Relaxed structures: Ti4CuGa5

Films of Ti4CuGa5 were cut with (110) or (101) faces. Each has the bulk's composition, and bare surfaces. Indices refer to the conventional cell of the ordered crystal (P4/m). On the tetragonal axes of the simpler crystal in which Ti and Cu aren't told apart, (110) is of the type {310} and (101) is of the type {215}. The in-plane lattice was held at the bulk's, and all atoms relaxed.

Ti4CuGa5 (P4/m), relaxed in PBEsol:
{"group": "P4/m", "cell": {"a": 6.19, "c": 3.858}, "sites": [["Cu", "1a", 0, 0, 0], ["Ga", "1d", 0.5, 0.5, 0.5], ["Ga", "4k", 0.0973, 0.7016, 0.5], ["Ti", "4j", 0.1969, 0.3846, 0]]}

Ti4CuGa5 (P4/m), relaxed in r2SCAN+D3(BJ)-ATM:
{"group": "P4/m", "cell": {"a": 6.19, "c": 3.886}, "sites": [["Cu", "1a", 0, 0, 0], ["Ga", "1d", 0.5, 0.5, 0.5], ["Ga", "4k", 0.0975, 0.7014, 0.5], ["Ti", "4j", 0.1968, 0.3846, 0]]}

The (110) surface of Ti4CuGa5 (P4/m), 13.1 Å film, relaxed in r2SCAN:
30
Lattice="3.9023 0 0 0 8.7886 0 0 0 25.42" pbc="T T F"
Ti 0 1.069 6.723
Ga 1.951 5.303 6.749
Ga 1.951 2.659 7.346
Cu 0 4.097 7.583
Ti 0 6.953 7.567
Ga 1.951 8.785 8.222
Ti 0 1.857 9.2
Ga 1.951 6.203 9.249
Ga 1.951 3.541 10.032
Ti 0 7.98 10.166
Ti 0 5.214 10.794
Ga 1.951 0.876 11.009
Ga 1.951 7.027 11.831
Ti 0 2.583 11.882
Cu 0 0 12.71
Ga 1.951 4.394 12.71
Ti 0 6.206 13.538
Ga 1.951 1.761 13.589
Ga 1.951 7.913 14.411
Ti 0 3.575 14.626
Ti 0 0.809 15.254
Ga 1.951 5.247 15.388
Ga 1.951 2.585 16.171
Ti 0 6.931 16.22
Ga 1.951 0.003 17.198
Cu 0 4.692 17.837
Ti 0 1.836 17.853
Ga 1.951 6.129 18.074
Ga 1.951 3.486 18.671
Ti 0 7.719 18.697

The (110) surface of Ti4CuGa5 (P4/m), 13.1 Å film, relaxed in PBEsol:
30
Lattice="3.8583 0 0 0 8.7543 0 0 0 25.42" pbc="T T F"
Ga 1.929 5.278 6.748
Ti 0 1.049 6.776
Ga 1.929 2.669 7.385
Ti 0 6.946 7.587
Cu 0 4.162 7.875
Ga 1.929 8.747 8.268
Ti 0 1.827 9.236
Ga 1.929 6.163 9.248
Ga 1.929 3.531 10.015
Ti 0 7.94 10.179
Ti 0 5.192 10.8
Ga 1.929 0.867 11.028
Ga 1.929 6.998 11.834
Ti 0 2.576 11.891
Cu 0 0 12.71
Ga 1.929 4.377 12.71
Ti 0 6.179 13.529
Ga 1.929 1.756 13.586
Ga 1.929 7.887 14.392
Ti 0 3.562 14.62
Ti 0 0.815 15.241
Ga 1.929 5.223 15.405
Ga 1.929 2.591 16.172
Ti 0 6.927 16.184
Ga 1.929 0.008 17.152
Cu 0 4.592 17.545
Ti 0 1.809 17.833
Ga 1.929 6.085 18.035
Ti 0 7.706 18.644
Ga 1.929 3.477 18.672

The (110) surface of Ti4CuGa5 (P4/m), 13.1 Å film, relaxed in r2SCAN+D3(BJ)-ATM:
30
Lattice="3.8861 0 0 0 8.7544 0 0 0 25.42" pbc="T T F"
Ti 0 1.076 6.745
Ga 1.943 5.282 6.747
Ga 1.943 2.668 7.377
Ti 0 6.936 7.574
Cu 0 4.126 7.73
Ga 1.943 8.753 8.243
Ti 0 1.841 9.223
Ga 1.943 6.168 9.248
Ga 1.943 3.529 10.031
Ti 0 7.943 10.175
Ti 0 5.192 10.796
Ga 1.943 0.87 11.021
Ga 1.943 6.998 11.832
Ti 0 2.575 11.889
Cu 0 0 12.71
Ga 1.943 4.377 12.71
Ti 0 6.179 13.531
Ga 1.943 1.756 13.588
Ga 1.943 7.885 14.399
Ti 0 3.562 14.624
Ti 0 0.812 15.245
Ga 1.943 5.226 15.389
Ga 1.943 2.586 16.172
Ti 0 6.914 16.197
Ga 1.943 0.001 17.177
Cu 0 4.629 17.69
Ti 0 1.819 17.846
Ga 1.943 6.086 18.043
Ga 1.943 3.473 18.673
Ti 0 7.678 18.675

The (101) surface of Ti4CuGa5 (P4/m), 13.1 Å film, relaxed in r2SCAN:
40
Lattice="6.2145 0 0 0 7.338 0 0 0 25.4575" pbc="T T F"
Ga 1.684 6.501 6.566
Ti 4.928 3.048 6.695
Ga 5.756 0.582 7.033
Ti 2.447 4.115 7.28
Ga 3.002 1.479 7.604
Cu 6.187 5.127 7.873
Ti 3.806 6.294 8.393
Ga 0.608 2.621 8.461
Ti 1.245 7.284 9.145
Ga 4.382 3.73 9.163
Ti 4.976 1.157 9.785
Ga 1.866 4.753 9.794
Ti 2.406 2.185 10.427
Ga 5.593 5.81 10.414
Cu 6.212 3.204 11.082
Ga 3.125 6.885 11.074
Ga 0.587 0.652 11.749
Ti 3.822 4.263 11.763
Ga 4.373 1.688 12.405
Ti 1.216 5.277 12.359
Ga 1.842 2.732 13.052
Ti 4.998 6.481 13.098
Ti 2.393 0.157 13.694
Ga 5.627 3.768 13.709
Cu 0.002 1.216 14.376
Ga 3.089 4.873 14.384
Ti 3.809 2.235 15.03
Ga 0.622 5.948 15.043
Ti 1.238 3.263 15.672
Ga 4.348 7.005 15.664
Ga 1.832 0.69 16.294
Ti 4.969 4.474 16.313
Ga 5.606 1.799 16.997
Ti 2.409 5.464 17.064
Cu 0.028 6.63 17.585
Ga 3.212 2.941 17.854
Ti 3.767 0.305 18.178
Ga 0.459 3.838 18.425
Ti 1.286 1.372 18.763
Ga 4.531 5.257 18.891

The (101) surface of Ti4CuGa5 (P4/m), 13.1 Å film, relaxed in PBEsol:
40
Lattice="6.1902 0 0 0 7.2942 0 0 0 25.4575" pbc="T T F"
Ga 1.701 6.437 6.609
Ti 4.905 3.031 6.744
Ga 5.695 0.536 7.09
Ti 2.453 4.052 7.324
Ga 3.001 1.441 7.637
Cu 6.167 5.092 7.906
Ti 3.787 6.228 8.435
Ga 0.599 2.588 8.498
Ga 4.366 3.687 9.202
Ti 1.239 7.234 9.17
Ti 4.951 1.131 9.814
Ga 1.856 4.708 9.814
Ti 2.396 2.153 10.446
Ga 5.572 5.765 10.434
Cu 6.188 3.179 11.096
Ga 3.11 6.833 11.088
Ga 0.582 0.644 11.757
Ti 3.806 4.234 11.775
Ga 4.356 1.677 12.411
Ti 1.212 5.244 12.361
Ga 1.834 2.717 13.047
Ti 4.978 6.444 13.097
Ti 2.384 0.16 13.682
Ga 5.608 3.75 13.7
Cu 0.002 1.215 14.362
Ga 3.08 4.855 14.37
Ti 3.794 2.241 15.012
Ga 0.618 5.923 15.024
Ti 1.24 3.262 15.643
Ga 4.334 6.98 15.643
Ga 1.824 0.707 16.256
Ti 4.951 4.454 16.288
Ga 5.591 1.805 16.96
Ti 2.403 5.46 17.022
Cu 0.023 6.595 17.552
Ga 3.189 2.953 17.821
Ti 3.737 0.341 18.134
Ga 0.496 3.858 18.368
Ti 1.286 1.363 18.714
Ga 4.49 5.251 18.849

The (101) surface of Ti4CuGa5 (P4/m), 13.1 Å film, relaxed in r2SCAN+D3(BJ)-ATM:
40
Lattice="6.1903 0 0 0 7.3089 0 0 0 25.4575" pbc="T T F"
Ga 1.675 6.492 6.572
Ti 4.914 3.063 6.705
Ga 5.727 0.591 7.05
Ti 2.433 4.107 7.289
Ga 2.998 1.482 7.617
Cu 6.166 5.122 7.9
Ti 3.789 6.271 8.406
Ga 0.604 2.617 8.477
Ga 4.363 3.717 9.175
Ti 1.241 7.261 9.155
Ti 4.956 1.153 9.794
Ga 1.86 4.737 9.804
Ti 2.396 2.177 10.435
Ga 5.571 5.789 10.424
Cu 6.188 3.193 11.089
Ga 3.113 6.858 11.08
Ga 0.585 0.65 11.752
Ti 3.806 4.247 11.767
Ga 4.356 1.682 12.406
Ti 1.212 5.256 12.361
Ga 1.835 2.721 13.052
Ti 4.978 6.455 13.097
Ti 2.385 0.155 13.691
Ga 5.606 3.752 13.705
Cu 0.002 1.209 14.368
Ga 3.077 4.853 14.378
Ti 3.794 2.226 15.023
Ga 0.619 5.922 15.034
Ti 1.235 3.249 15.664
Ga 4.331 6.975 15.654
Ga 1.828 0.686 16.282
Ti 4.949 4.451 16.303
Ga 5.586 1.786 16.98
Ti 2.401 5.44 17.051
Cu 0.024 6.589 17.557
Ga 3.192 2.921 17.84
Ti 3.757 0.295 18.168
Ga 0.463 3.811 18.407
Ti 1.276 1.339 18.752
Ga 4.515 5.22 18.885
